Relaxed structures: Fm-3m LaS(100) on P-62m TaN(11-20)

3 cells of LaS(100) on 2 of TaN(11-20), with [001] along [0001]; the film is strained by +2.2% and −0.9% in the plane and −0.1% along its normal. The learned potential PET-MAD placed the film on the substrate, for up to three pairs of terminations. DFT then relaxed up to 6 Å on each side of the interface, with the rest of the substrate held and the rest of the film rigid, and the same atoms of each slab alone.

The interface (12 La, 30 N, 12 S and 30 Ta atoms), relaxed in r2SCAN+rVV10:
84
Lattice="-5.81 0 0 -2.905 -8.9941 0 0 0 38.4" pbc="T T F"
Ta -5.809 -8.982 7.679
Ta -2.904 -8.982 7.679
N -5.808 -4.482 7.934
N -2.903 -4.482 7.934
Ta -7.26 -5.995 8.034
Ta -4.355 -5.995 8.034
Ta -4.358 -2.973 8.026
Ta -1.453 -2.973 8.026
N -5.807 -7.386 8.874
N -2.902 -7.386 8.874
N -5.81 -1.587 8.869
N -2.905 -1.587 8.869
Ta -5.81 -4.496 10.31
Ta -2.905 -4.496 10.31
Ta -7.26 -7.5 10.473
Ta -4.355 -7.5 10.473
Ta -4.355 -1.488 10.473
Ta -1.45 -1.488 10.473
N -5.809 -8.991 11.035
N -2.904 -8.991 11.035
N -5.809 -6.209 11.42
N -2.905 -6.209 11.42
N -5.808 -2.783 11.417
N -2.903 -2.783 11.417
Ta -7.262 -5.996 13.033
Ta -4.357 -5.996 13.033
Ta -4.357 -2.998 13.033
Ta -1.452 -2.998 13.033
Ta -2.905 0 13.033
Ta 0 0 13.033
N -5.81 -4.497 13.59
N -2.905 -4.497 13.59
N -5.81 -7.228 14.053
N -2.905 -7.228 14.053
N -5.81 -1.766 14.053
N -2.905 -1.766 14.053
Ta -7.263 -7.484 15.624
Ta -4.358 -7.484 15.633
Ta -5.807 -4.49 15.631
Ta -2.909 -4.49 15.632
Ta -4.358 -1.488 15.626
Ta -1.452 -1.5 15.636
N -5.804 -8.988 16.187
N -2.911 -8.988 16.187
N -5.797 -6.255 16.64
N -2.919 -6.255 16.639
N -5.825 -2.725 16.641
N -2.892 -2.725 16.641
Ta -7.264 -6.018 18.184
Ta -4.357 -2.941 18.17
Ta -2.898 -0.01 18.229
Ta -0.007 -0.012 18.23
Ta -4.358 -6.041 18.271
Ta -1.452 -2.991 18.276
N -5.753 -4.49 18.87
N -2.963 -4.49 18.868
N -5.866 -7.242 19.196
N -2.852 -7.242 19.195
N -5.83 -1.793 19.268
N -2.884 -1.791 19.266
La -4.365 -3.763 21.156
La -1.456 -0.975 21.186
La -7.267 -6.93 21.305
S -4.363 -6.704 21.95
S -1.46 -3.852 21.896
S -4.361 -0.8 21.969
S -7.268 -6.761 24.619
S -4.364 -3.76 24.611
S -1.458 -0.769 24.61
La -4.364 -6.757 24.741
La -1.459 -3.762 24.738
La -4.363 -0.768 24.766
S -4.364 -6.756 27.645
S -1.46 -3.758 27.645
S -4.364 -0.76 27.645
La -7.267 -6.755 27.655
La -4.362 -3.757 27.655
La -1.457 -0.759 27.655
La -4.365 -6.756 30.443
La -1.46 -3.758 30.443
La -4.365 -0.76 30.443
S -7.27 -6.756 30.692
S -4.365 -3.758 30.692
S -1.46 -0.76 30.692

The strained slab of Fm-3m LaS(100) alone (12 La and 12 S atoms), relaxed in r2SCAN+rVV10:
24
Lattice="-5.81 0 0 -2.905 -8.9941 0 0 0 22.4" pbc="T T F"
S -4.366 -6.714 6.688
S -1.461 -3.716 6.688
S -4.366 -0.718 6.689
La -7.271 -6.714 6.935
La -4.366 -3.716 6.934
La -1.461 -0.718 6.934
La -4.366 -6.715 9.706
La -1.461 -3.717 9.706
La -4.366 -0.72 9.706
S -7.27 -6.715 9.752
S -4.365 -3.717 9.752
S -1.46 -0.719 9.752
La -7.269 -6.718 12.661
S -4.366 -6.719 12.65
La -4.364 -3.72 12.661
S -1.461 -3.721 12.65
S -4.366 -0.723 12.65
La -1.459 -0.722 12.661
La -4.367 -6.719 15.448
La -1.462 -3.721 15.448
La -4.367 -0.723 15.448
S -7.272 -6.719 15.698
S -4.367 -3.721 15.698
S -1.462 -0.723 15.698
